Relaxed surfaces of Y3Zr2N4 (P-3m1)

Miller indices refer to the conventional cell with roughly a = 3.4 Å, c = 14.1 Å. A slab's termination, or an adsorbate's site, needn't be the most stable one. Unless it was free, the lattice is the bulk crystal's, which may come from another functional.

A (0001) slab (4 N, 3 Y and 2 Zr atoms), relaxed in RPBE:
9
Lattice="3.3333 0 0 -1.6666 2.8867 0 0 0 26.1339" pbc="T T F"
Y 1.667 0.962 7.584
N 0 0 9.019
Zr 0 1.924 10.265
N 1.667 0.962 11.607
Y 0 0 13.067
N 0 1.924 14.527
Zr 1.667 0.962 15.869
N 0 0 17.115
Y 0 1.924 18.55

A (0001) slab with H added as an adsorbate (1 H, 12 N, 9 Y and 6 Zr atoms), relaxed in RPBE with the first 18 atoms held:
28
Lattice="0 5.7734 0 -4.9999 2.8867 0 0 0 26.1339" pbc="T T F"
Y -1.667 0.962 6.334
Y -3.333 3.849 6.334
Y 0 3.849 6.334
N 0 0 7.769
N -1.667 2.887 7.769
N -3.333 5.773 7.769
Zr -3.333 1.924 9.015
Zr 0 1.924 9.015
Zr -1.667 4.811 9.015
N -1.667 0.962 10.357
N -3.333 3.849 10.357
N 0 3.849 10.357
Y 0 0 11.817
Y -1.667 2.887 11.817
Y -3.333 5.773 11.817
N -3.333 1.924 13.277
N 0 1.924 13.277
N -1.667 4.811 13.277
Zr -1.667 0.962 14.614
Zr -3.333 3.849 14.615
Zr 0 3.848 14.615
N -0.016 0.01 15.869
N -1.666 2.867 15.869
N -3.316 5.783 15.869
Y -3.323 1.919 17.3
Y -0.01 1.918 17.3
Y -1.666 4.823 17.3
H -1.669 0.963 18.411

A (0001) slab with H added as an adsorbate (1 H, 12 N, 9 Y and 6 Zr atoms), relaxed in RPBE with the first 18 atoms held:
28
Lattice="0 5.7734 0 -4.9999 2.8867 0 0 0 26.1339" pbc="T T F"
Y -1.667 0.962 6.334
Y -3.333 3.849 6.334
Y 0 3.849 6.334
N 0 0 7.769
N -1.667 2.887 7.769
N -3.333 5.773 7.769
Zr -3.333 1.924 9.015
Zr 0 1.924 9.015
Zr -1.667 4.811 9.015
N -1.667 0.962 10.357
N -3.333 3.849 10.357
N 0 3.849 10.357
Y 0 0 11.817
Y -1.667 2.887 11.817
Y -3.333 5.773 11.817
N -3.333 1.924 13.277
N 0 1.924 13.277
N -1.667 4.811 13.277
Zr -3.347 3.857 14.616
Zr -4.987 6.743 14.616
Zr -1.667 6.72 14.616
N -1.667 2.887 15.844
N 0 0 15.868
N -3.333 5.773 15.868
Y -3.294 1.947 17.318
Y -0.039 1.947 17.318
Y -1.667 4.766 17.318
H -1.667 2.887 18.573

A (0001) slab with OH added as an adsorbate (1 H, 12 N, 1 O, 9 Y and 6 Zr atoms), relaxed in RPBE with the first 18 atoms held:
29
Lattice="0 5.7734 0 -4.9999 2.8867 0 0 0 26.1339" pbc="T T F"
Y -1.667 0.962 6.334
Y -3.333 3.849 6.334
Y 0 3.849 6.334
N 0 0 7.769
N -1.667 2.887 7.769
N -3.333 5.773 7.769
Zr -3.333 1.924 9.015
Zr 0 1.924 9.015
Zr -1.667 4.811 9.015
N -1.667 0.962 10.357
N -3.333 3.849 10.357
N 0 3.849 10.357
Y 0 0 11.817
Y -1.667 2.887 11.817
Y -3.333 5.773 11.817
N -3.333 1.924 13.277
N 0 1.924 13.277
N -1.667 4.811 13.277
Zr -1.667 0.962 14.611
Zr -3.333 3.849 14.607
Zr 0 3.849 14.611
N -4.987 2.895 15.882
N -1.679 2.895 15.882
N -3.333 5.759 15.882
Y -3.333 1.964 17.302
Y -4.966 4.792 17.303
Y -1.701 4.792 17.303
O -3.333 3.849 18.709
H -3.333 3.85 19.678

A (0001) slab with OH added as an adsorbate (1 H, 12 N, 1 O, 9 Y and 6 Zr atoms), relaxed in RPBE with the first 18 atoms held:
29
Lattice="0 5.7734 0 -4.9999 2.8867 0 0 0 26.1339" pbc="T T F"
Y -1.667 0.962 6.334
Y -3.333 3.849 6.334
Y 0 3.849 6.334
N 0 0 7.769
N -1.667 2.887 7.769
N -3.333 5.773 7.769
Zr -3.333 1.924 9.015
Zr 0 1.924 9.015
Zr -1.667 4.811 9.015
N -1.667 0.962 10.357
N -3.333 3.849 10.357
N 0 3.849 10.357
Y 0 0 11.817
Y -1.667 2.887 11.817
Y -3.333 5.773 11.817
N -3.333 1.924 13.277
N 0 1.924 13.277
N -1.667 4.811 13.277
Zr -1.679 0.97 14.619
Zr 0 3.835 14.619
Zr -3.321 3.857 14.619
N 0 0.001 15.854
N -1.667 2.888 15.862
N -3.334 5.774 15.862
Y -3.364 1.943 17.311
Y 0 1.89 17.31
Y -1.636 4.83 17.312
O -0.001 0.002 18.733
H -0.002 0.015 19.702

A (0001) slab with C added as an adsorbate (1 C, 12 N, 9 Y and 6 Zr atoms), relaxed in RPBE with the first 18 atoms held:
28
Lattice="0 5.7734 0 -4.9999 2.8867 0 0 0 26.1339" pbc="T T F"
Y -1.667 0.962 6.334
Y -3.333 3.849 6.334
Y 0 3.849 6.334
N 0 0 7.769
N -1.667 2.887 7.769
N -3.333 5.773 7.769
Zr -3.333 1.924 9.015
Zr 0 1.924 9.015
Zr -1.667 4.811 9.015
N -1.667 0.962 10.357
N -3.333 3.849 10.357
N 0 3.849 10.357
Y 0 0 11.817
Y -1.667 2.887 11.817
Y -3.333 5.773 11.817
N -3.333 1.924 13.277
N 0 1.924 13.277
N -1.667 4.811 13.277
Zr -1.667 0.962 14.594
Zr -3.333 3.848 14.623
Zr 0 3.849 14.623
N -0.022 0.013 15.828
N -1.666 2.862 15.828
N -3.312 5.785 15.828
Y -3.315 1.914 17.398
Y -0.018 1.914 17.397
Y -1.667 4.832 17.397
C -1.666 0.962 18.577

A (0001) slab with C added as an adsorbate (1 C, 12 N, 9 Y and 6 Zr atoms), relaxed in RPBE with the first 18 atoms held:
28
Lattice="0 5.7734 0 -4.9999 2.8867 0 0 0 26.1339" pbc="T T F"
Y -1.667 0.962 6.334
Y -3.333 3.849 6.334
Y 0 3.849 6.334
N 0 0 7.769
N -1.667 2.887 7.769
N -3.333 5.773 7.769
Zr -3.333 1.924 9.015
Zr 0 1.924 9.015
Zr -1.667 4.811 9.015
N -1.667 0.962 10.357
N -3.333 3.849 10.357
N 0 3.849 10.357
Y 0 0 11.817
Y -1.667 2.887 11.817
Y -3.333 5.773 11.817
N -3.333 1.924 13.277
N 0 1.924 13.277
N -1.667 4.811 13.277
Zr -1.672 0.965 14.62
Zr 0 3.843 14.62
Zr -3.328 3.852 14.62
N 0 0 15.766
N -1.666 2.887 15.867
N -3.333 5.773 15.867
Y -3.353 1.936 17.399
Y 0 1.902 17.399
Y -1.647 4.822 17.399
C 0 0 18.639

A (0001) slab with O added as an adsorbate (12 N, 1 O, 9 Y and 6 Zr atoms), relaxed in RPBE with the first 18 atoms held:
28
Lattice="0 5.7734 0 -4.9999 2.8867 0 0 0 26.1339" pbc="T T F"
Y -1.667 0.962 6.334
Y -3.333 3.849 6.334
Y 0 3.849 6.334
N 0 0 7.769
N -1.667 2.887 7.769
N -3.333 5.773 7.769
Zr -3.333 1.924 9.015
Zr 0 1.924 9.015
Zr -1.667 4.811 9.015
N -1.667 0.962 10.357
N -3.333 3.849 10.357
N 0 3.849 10.357
Y 0 0 11.817
Y -1.667 2.887 11.817
Y -3.333 5.773 11.817
N -3.333 1.924 13.277
N 0 1.924 13.277
N -1.667 4.811 13.277
Zr -1.667 0.962 14.582
Zr -3.333 3.849 14.609
Zr 0 3.849 14.609
N -0.031 0.018 15.874
N -1.666 2.851 15.873
N -3.302 5.791 15.873
Y -3.278 1.892 17.356
Y -0.055 1.892 17.356
Y -1.666 4.875 17.356
O -1.666 0.962 18.468

A (0001) slab with O added as an adsorbate (12 N, 1 O, 9 Y and 6 Zr atoms), relaxed in RPBE with the first 18 atoms held:
28
Lattice="0 5.7734 0 -4.9999 2.8867 0 0 0 26.1339" pbc="T T F"
Y -1.667 0.962 6.334
Y -3.333 3.849 6.334
Y 0 3.849 6.334
N 0 0 7.769
N -1.667 2.887 7.769
N -3.333 5.773 7.769
Zr -3.333 1.924 9.015
Zr 0 1.924 9.015
Zr -1.667 4.811 9.015
N -1.667 0.962 10.357
N -3.333 3.849 10.357
N 0 3.849 10.357
Y 0 0 11.817
Y -1.667 2.887 11.817
Y -3.333 5.773 11.817
N -3.333 1.924 13.277
N 0 1.924 13.277
N -1.667 4.811 13.277
Zr -1.687 0.974 14.625
Zr 0 3.826 14.625
Zr -3.314 3.86 14.625
N 0 0 15.788
N -1.666 2.887 15.863
N -3.333 5.773 15.863
Y 0 1.846 17.384
Y -3.401 1.964 17.385
Y -1.599 4.85 17.384
O -0.001 0 18.569

A (0001) slab with N added as an adsorbate (13 N, 9 Y and 6 Zr atoms), relaxed in RPBE with the first 18 atoms held:
28
Lattice="0 5.7734 0 -4.9999 2.8867 0 0 0 26.1339" pbc="T T F"
Y -1.667 0.962 6.334
Y -3.333 3.849 6.334
Y 0 3.849 6.334
N 0 0 7.769
N -1.667 2.887 7.769
N -3.333 5.773 7.769
Zr -3.333 1.924 9.015
Zr 0 1.924 9.015
Zr -1.667 4.811 9.015
N -1.667 0.962 10.357
N -3.333 3.849 10.357
N 0 3.849 10.357
Y 0 0 11.817
Y -1.667 2.887 11.817
Y -3.333 5.773 11.817
N -3.333 1.924 13.277
N 0 1.924 13.277
N -1.667 4.811 13.277
Zr -1.666 0.962 14.575
Zr -3.333 3.849 14.617
Zr 0 3.849 14.617
N -1.666 2.847 15.849
N -3.299 5.793 15.849
N -0.035 0.02 15.85
Y -3.281 1.894 17.393
Y -0.054 1.894 17.392
Y -1.667 4.873 17.392
N -1.668 0.963 18.47

A (0001) slab with N added as an adsorbate (13 N, 9 Y and 6 Zr atoms), relaxed in RPBE with the first 18 atoms held:
28
Lattice="0 5.7734 0 -4.9999 2.8867 0 0 0 26.1339" pbc="T T F"
Y -1.667 0.962 6.334
Y -3.333 3.849 6.334
Y 0 3.849 6.334
N 0 0 7.769
N -1.667 2.887 7.769
N -3.333 5.773 7.769
Zr -3.333 1.924 9.015
Zr 0 1.924 9.015
Zr -1.667 4.811 9.015
N -1.667 0.962 10.357
N -3.333 3.849 10.357
N 0 3.849 10.357
Y 0 0 11.817
Y -1.667 2.887 11.817
Y -3.333 5.773 11.817
N -3.333 1.924 13.277
N 0 1.924 13.277
N -1.667 4.811 13.277
Zr -1.68 0.97 14.622
Zr 0 3.833 14.622
Zr -3.32 3.857 14.622
N 0 0 15.758
N -1.667 2.887 15.865
N -3.333 5.773 15.865
Y 0 1.853 17.42
Y -3.395 1.96 17.419
Y -1.605 4.847 17.42
N 0 0 18.561

A (01-14) slab (20 N, 15 Y and 10 Zr atoms), relaxed in r2SCAN+rVV10:
45
Lattice="3.3515 0 0 0 18.1656 0 0 0 25.1689" pbc="T T F"
Y 1.676 4.538 7.544
N 0 2.923 7.791
Zr 1.676 1.401 8.096
N 0 18.019 8.101
Y 1.676 16.276 8.257
Y 1.676 9.871 8.43
N 0 11.476 8.485
N 0 14.595 8.452
Zr 1.676 13.07 8.661
Y 0 6.585 9.716
N 1.676 4.893 9.89
Zr 0 3.35 10.083
N 1.676 1.671 10.179
Y 0 18.096 10.495
N 1.676 16.408 10.61
N 1.676 13.242 10.78
Zr 0 14.823 10.787
Y 0 11.496 10.918
Y 1.676 8.476 11.968
N 0 6.769 12.102
Zr 1.676 5.202 12.183
N 0 3.578 12.336
Y 1.676 1.855 12.584
N 0 0.132 12.833
Zr 1.676 16.674 12.986
N 0 15.107 13.067
Y 1.676 13.399 13.201
Y 0 10.38 14.251
Zr 0 7.052 14.382
N 1.676 8.634 14.389
N 1.676 5.468 14.559
Y 0 3.78 14.674
N 1.676 2.039 14.99
Zr 0 0.36 15.086
N 1.676 16.983 15.279
Y 0 15.291 15.453
Zr 1.676 8.806 16.508
N 0 7.281 16.717
N 0 10.399 16.684
Y 1.676 12.005 16.739
Y 1.676 5.6 16.912
Zr 1.676 2.309 17.073
N 0 3.857 17.068
N 0 0.787 17.378
Y 1.676 17.338 17.625

A (02-27) slab (36 N, 27 Y and 18 Zr atoms), relaxed in r2SCAN+rVV10:
81
Lattice="3.3515 0 0 -1.6758 34.5484 0 0 0 24.8216" pbc="T T F"
Y 0 6.407 7.547
N 1.676 4.783 7.691
Y 1.676 28.099 7.653
N 1.676 1.7 7.81
N 0 29.706 7.804
Zr 0 3.245 7.901
Y 1.676 34.502 7.857
N 0 32.814 7.95
Zr 1.676 31.28 8.063
Y 0 24.572 8.654
Y 0 11.68 8.831
N 1.676 22.926 8.828
N 1.676 19.833 8.932
N 1.676 13.285 8.998
Y 0 18.088 9.007
Zr 0 21.385 9.022
N 1.676 16.381 9.116
Zr 0 14.866 9.255
Y 1.676 8.311 9.844
N 0 6.612 9.91
N 0 3.383 9.998
Zr 1.676 5.061 10.007
Y 1.676 1.629 10.205
Y 0 29.572 10.223
N 1.676 31.322 10.187
N 1.676 34.486 10.215
Zr 0 32.897 10.295
N 0 24.741 11.023
Y 1.676 26.432 10.988
N 0 21.532 11.103
Zr 1.676 23.199 11.152
N 0 18.088 11.342
Y 1.676 19.776 11.324
Y 1.676 13.153 11.422
N 0 14.909 11.369
Zr 1.676 16.504 11.475
Zr 0 6.773 12.218
N 1.676 8.342 12.238
Y 0 10.055 12.201
N 1.676 5.147 12.27
Y 0 3.414 12.411
Zr 0 0.055 12.603
N 1.676 1.68 12.551
Y 1.676 31.321 12.621
N 0 33.034 12.583
Zr 0 24.872 13.346
Y 0 28.223 13.4
Y 0 21.6 13.498
N 1.676 23.288 13.48
N 1.676 26.467 13.453
Zr 0 18.177 13.67
N 1.676 19.844 13.719
Y 0 14.944 13.833
N 1.676 16.635 13.798
Zr 1.676 8.479 14.526
Y 1.676 5.198 14.617
N 0 6.89 14.607
N 0 10.054 14.634
Y 1.676 11.804 14.598
Zr 1.676 1.766 14.815
N 0 3.445 14.824
N 0 0.216 14.912
Y 0 33.065 14.978
Zr 1.676 26.51 15.566
N 0 24.995 15.705
Zr 1.676 19.991 15.799
Y 1.676 23.288 15.815
N 0 28.091 15.824
N 0 21.543 15.89
N 0 18.45 15.993
Y 1.676 29.696 15.991
Y 1.676 16.804 16.168
Zr 0 10.096 16.758
Zr 0 3.583 16.921
N 1.676 8.562 16.871
N 1.676 5.128 17.012
Y 0 6.874 16.964
N 1.676 11.67 17.018
N 1.676 2.044 17.13
Y 0 13.277 17.169
Y 0 0.42 17.274

A (01-13) slab (20 N, 15 Y and 10 Zr atoms), relaxed in r2SCAN+rVV10:
45
Lattice="3.3515 0 0 -1.6758 16.4626 0 0 0 26.0176" pbc="T T F"
Y 0 8.496 7.547
N 1.676 10.085 7.81
Zr 0 11.645 8.171
N 1.676 13.186 8.165
Y 0 14.88 8.201
N 0 0.163 8.287
Y 1.676 4.897 8.333
N 0 3.241 8.397
Zr 1.676 1.697 8.489
Y 1.676 9.786 10.212
N 0 11.534 10.288
Zr 1.676 13.107 10.508
N 1.676 1.683 10.591
N 0 14.697 10.551
Zr 0 3.346 10.727
N 1.676 4.888 10.75
Y 1.676 16.381 10.671
Y 0 6.582 10.784
Y 0 11.393 12.687
N 1.676 13.092 12.809
Zr 0 14.639 12.943
Y 1.676 1.535 13.009
N 0 3.269 12.991
N 1.676 16.264 13.027
Zr 1.676 4.894 13.075
N 0 6.441 13.209
Y 1.676 8.14 13.331
Y 1.676 12.951 15.234
Y 0 3.152 15.346
N 0 14.645 15.268
Zr 1.676 16.187 15.291
N 1.676 1.388 15.427
N 1.676 4.836 15.467
Zr 0 6.426 15.51
N 1.676 7.999 15.729
Y 0 9.747 15.805
Zr 1.676 1.373 17.529
N 1.676 16.292 17.621
N 0 2.908 17.731
Y 0 14.636 17.685
Y 1.676 4.653 17.817
Zr 1.676 7.888 17.846
N 0 6.347 17.853
N 0 9.448 18.208
Y 1.676 11.037 18.47
